Relaxed structures: Fm-3m Cu(100) on R-3m KYS2(10-11)

9 cells of Cu(100) on 2 of KYS2(10-11), with [011] along [01-1-1]; the film is strained by +4.7% and −1.2% in the plane and −2.0% along its normal. The learned potential PET-MAD placed the film on the substrate, for up to three pairs of terminations. DFT then relaxed up to 6 Å on each side of the interface, with the rest of the substrate held and the rest of the film rigid, and the same atoms of each slab alone.

The interface (63 Cu, 12 K, 24 S and 12 Y atoms), relaxed in r2SCAN+rVV10:
111
Lattice="-2.0133 7.3645 0 -8.0531 0 0 0 0 46.08" pbc="T T F"
K -6.064 4.324 6.934
S -4.06 6.443 7.81
S -8.018 6.508 7.766
Y -8.069 0.415 8.839
Y -4.012 0.491 8.887
S -1.993 2.219 9.625
S -6.06 2.281 9.564
K -3.985 4.543 10.343
K -8.093 4.559 10.322
S -6.05 6.871 11.336
S -2.002 6.871 11.325
Y -6.042 1.234 12.157
Y -2.009 1.217 12.164
S -8.053 2.856 13.077
S -4.027 2.856 13.077
K -6.04 5.163 13.885
K -2.013 5.163 13.885
S -6.04 0.106 14.693
S -2.013 0.106 14.693
Y -8.053 1.756 15.607
Y -4.027 1.756 15.607
S -6.04 3.406 16.52
S -2.013 3.406 16.52
K -8.053 5.713 17.328
K -4.027 5.713 17.328
S -8.053 0.656 18.137
S -4.027 0.656 18.137
Y -6.04 2.306 19.05
Y -2.013 2.306 19.05
S -8.053 3.957 19.963
S -4.027 3.957 19.963
K -6.04 6.264 20.772
K -2.013 6.264 20.772
S -6.04 1.206 21.58
S -2.013 1.206 21.58
Y -8.04 2.841 22.508
Y -4.04 2.875 22.463
S -2.003 4.437 23.443
S -6.054 4.491 23.532
K -8.172 6.744 24.183
K -3.901 6.735 24.182
S -4.045 1.74 24.873
S -8.048 1.642 24.993
Y -1.992 3.205 25.929
Y -6.074 3.174 26.045
K -6.011 6.885 26.564
S -3.968 4.786 26.838
S -8.119 4.87 26.862
Cu -3.674 3.376 28.705
Cu -0.481 1.751 28.82
Cu -1.16 4.188 28.804
Cu -4.198 5.913 28.833
Cu -2.889 1.031 28.892
Cu -6.111 2.524 28.929
Cu -6.793 4.989 28.869
Cu -9.82 6.733 28.893
Cu -5.42 0.209 29.013
Cu -2.044 2.645 30.535
Cu -5.812 6.666 30.54
Cu -1.372 0.129 30.576
Cu -7.021 0.965 30.634
Cu -4.462 1.823 30.594
Cu -7.659 3.401 30.617
Cu -5.174 4.232 30.553
Cu -2.692 5.042 30.564
Cu -8.31 5.866 30.611
Cu -5.377 0.152 32.309
Cu -2.927 0.964 32.32
Cu -0.512 1.782 32.335
Cu -6.066 2.592 32.333
Cu -3.607 3.424 32.323
Cu -9.203 4.242 32.34
Cu -6.731 5.054 32.325
Cu -4.277 5.866 32.32
Cu -1.828 6.687 32.348
Cu -1.372 0.145 34.066
Cu -6.964 0.963 34.066
Cu -4.503 1.781 34.066
Cu -2.043 2.6 34.066
Cu -7.635 3.418 34.066
Cu -5.175 4.236 34.066
Cu -2.714 5.054 34.066
Cu -8.306 5.873 34.066
Cu -5.846 6.691 34.066
Cu -5.398 0.147 35.781
Cu -2.938 0.965 35.781
Cu -8.53 1.784 35.781
Cu -6.069 2.602 35.781
Cu -3.609 3.42 35.781
Cu -9.201 4.239 35.781
Cu -6.74 5.057 35.781
Cu -4.28 5.875 35.781
Cu -9.872 6.693 35.781
Cu -1.374 0.144 37.526
Cu -6.966 0.962 37.526
Cu -4.506 1.781 37.526
Cu -2.045 2.599 37.526
Cu -7.638 3.417 37.526
Cu -5.177 4.236 37.526
Cu -2.716 5.054 37.526
Cu -8.309 5.872 37.526
Cu -5.848 6.69 37.526
Cu -5.401 0.145 39.207
Cu -2.941 0.963 39.207
Cu -8.533 1.781 39.207
Cu -6.072 2.599 39.207
Cu -3.612 3.418 39.207
Cu -9.204 4.236 39.207
Cu -6.743 5.054 39.207
Cu -4.283 5.873 39.207
Cu -9.875 6.691 39.207

The slab of R-3m KYS2(10-11) alone (12 K, 24 S and 12 Y atoms), relaxed in r2SCAN+rVV10:
48
Lattice="-2.0133 7.3645 0 -8.0531 0 0 0 0 34.56" pbc="T T F"
K -6.064 4.324 6.873
S -4.06 6.443 7.749
S -8.018 6.508 7.705
Y -8.069 0.415 8.779
Y -4.012 0.491 8.826
S -6.06 2.281 9.503
S -1.993 2.219 9.564
K -3.985 4.543 10.282
K -8.093 4.559 10.261
S -6.05 6.871 11.275
S -2.002 6.871 11.264
Y -6.042 1.234 12.096
Y -2.009 1.217 12.104
S -8.053 2.856 13.016
S -4.027 2.856 13.016
K -6.04 5.163 13.824
K -2.013 5.163 13.824
S -6.04 0.106 14.632
S -2.013 0.106 14.632
Y -8.053 1.756 15.546
Y -4.027 1.756 15.546
S -6.04 3.406 16.459
S -2.013 3.406 16.459
K -8.053 5.713 17.267
K -4.027 5.713 17.267
S -8.053 0.656 18.076
S -4.027 0.656 18.076
Y -6.04 2.306 18.989
Y -2.013 2.306 18.989
S -8.053 3.957 19.902
S -4.027 3.957 19.902
K -6.04 6.264 20.711
K -2.013 6.264 20.711
S -6.04 1.206 21.519
S -2.013 1.206 21.519
Y -8.055 2.846 22.425
Y -4.024 2.829 22.428
S -6.027 4.554 23.263
S -2.026 4.555 23.273
K -8.095 6.885 24.257
K -3.98 6.873 24.283
S -8.072 1.846 24.974
S -4.01 1.78 25.043
Y -6.054 3.573 25.708
Y -1.998 3.637 25.749
S -4.059 4.925 26.828
S -8.021 4.981 26.793
K -6.024 7.094 27.689

The strained slab of Fm-3m Cu(100) alone (63 Cu atoms), relaxed in r2SCAN+rVV10:
63
Lattice="-2.0133 7.3645 0 -8.0531 0 0 0 0 24" pbc="T T F"
Cu -5.399 0.141 6.806
Cu -2.938 0.959 6.805
Cu -8.53 1.777 6.805
Cu -6.07 2.596 6.805
Cu -3.608 3.414 6.805
Cu -9.201 4.232 6.805
Cu -6.741 5.051 6.805
Cu -4.28 5.869 6.805
Cu -9.871 6.687 6.806
Cu -1.372 0.14 8.491
Cu -6.964 0.959 8.492
Cu -4.504 1.777 8.491
Cu -2.043 2.595 8.492
Cu -7.635 3.414 8.492
Cu -5.175 4.232 8.491
Cu -2.714 5.05 8.491
Cu -8.306 5.868 8.492
Cu -5.846 6.687 8.491
Cu -5.398 0.141 10.25
Cu -2.938 0.959 10.25
Cu -8.53 1.777 10.251
Cu -6.069 2.595 10.25
Cu -3.609 3.414 10.25
Cu -9.201 4.232 10.251
Cu -6.74 5.05 10.251
Cu -4.28 5.868 10.25
Cu -9.872 6.687 10.25
Cu -1.372 0.14 12
Cu -6.964 0.959 12
Cu -4.503 1.777 12
Cu -2.043 2.595 12
Cu -7.635 3.413 12
Cu -5.175 4.232 12
Cu -2.714 5.05 12
Cu -8.306 5.868 12
Cu -5.846 6.687 12
Cu -5.398 0.143 13.716
Cu -2.938 0.961 13.716
Cu -8.53 1.779 13.716
Cu -6.069 2.597 13.716
Cu -3.609 3.416 13.716
Cu -9.201 4.234 13.716
Cu -6.74 5.052 13.716
Cu -4.28 5.871 13.716
Cu -9.872 6.689 13.716
Cu -1.374 0.14 15.461
Cu -6.966 0.958 15.461
Cu -4.506 1.776 15.461
Cu -2.045 2.595 15.461
Cu -7.638 3.413 15.461
Cu -5.177 4.231 15.461
Cu -2.716 5.049 15.461
Cu -8.309 5.868 15.461
Cu -5.848 6.686 15.461
Cu -5.401 0.14 17.141
Cu -2.941 0.959 17.141
Cu -8.533 1.777 17.141
Cu -6.072 2.595 17.141
Cu -3.612 3.413 17.141
Cu -9.204 4.232 17.141
Cu -6.743 5.05 17.141
Cu -4.283 5.868 17.141
Cu -9.875 6.686 17.141
